Relaxed point defects in CdCa3S4 (Pm-3m)

Each is one defect in a periodic cell, named by the atoms that it adds and removes. Nearby atoms may have rearranged, and its site needn't be the most stable one. Unless it was free, the lattice is the bulk crystal's, which may come from another functional.

One S vacancy (Ca24Cd8S31), relaxed in r2SCAN:
63
Lattice="11.2793 0 0 0 11.2793 0 0 0 11.2793" pbc="T T T"
Cd 0.911 0 0
Cd 6.052 0 0
S 8.645 0 0
S 5.623 2.708 0
Ca 8.487 2.81 0
Ca 2.826 2.915 0
S 0.03 3.032 0
S 2.977 5.64 0
Cd 5.664 5.64 0
S 8.349 5.64 0
Cd 11.223 5.64 0
S 0.03 8.247 0
Ca 2.826 8.365 0
Ca 8.487 8.469 0
S 5.623 8.571 0
S 5.623 0 2.708
Ca 8.487 0 2.81
Ca -0.001 2.827 2.827
S 2.823 2.793 2.793
Ca 5.651 2.817 2.817
S 8.466 2.816 2.816
Ca 2.83 5.64 2.833
S 5.641 5.64 2.806
Ca 8.459 5.64 2.826
Ca -0.001 8.452 2.827
S 2.823 8.487 2.793
Ca 5.651 8.462 2.817
S 8.466 8.464 2.816
Ca 2.826 0 2.915
S 0.011 5.64 2.89
S 0.03 0 3.032
S 2.977 0 5.64
Cd 5.664 0 5.64
S 8.349 0 5.64
Cd 11.223 0 5.64
Ca 2.83 2.833 5.64
S 5.641 2.806 5.64
Ca 8.459 2.826 5.64
S 0.011 2.89 5.64
S 2.918 5.64 5.64
Cd 5.655 5.64 5.64
S 8.385 5.64 5.64
Cd 11.265 5.64 5.64
S 0.011 8.389 5.64
Ca 2.83 8.447 5.64
S 5.641 8.473 5.64
Ca 8.459 8.453 5.64
S 0.03 0 8.247
Ca 2.826 0 8.365
S 0.011 5.64 8.389
Ca 2.83 5.64 8.447
Ca 8.487 0 8.469
Ca -0.001 2.827 8.452
S 2.823 2.793 8.487
Ca 5.651 2.817 8.462
S 8.466 2.816 8.464
S 5.641 5.64 8.473
Ca 8.459 5.64 8.453
Ca -0.001 8.452 8.452
S 2.823 8.487 8.487
Ca 5.651 8.462 8.462
S 8.466 8.464 8.464
S 5.623 0 8.571
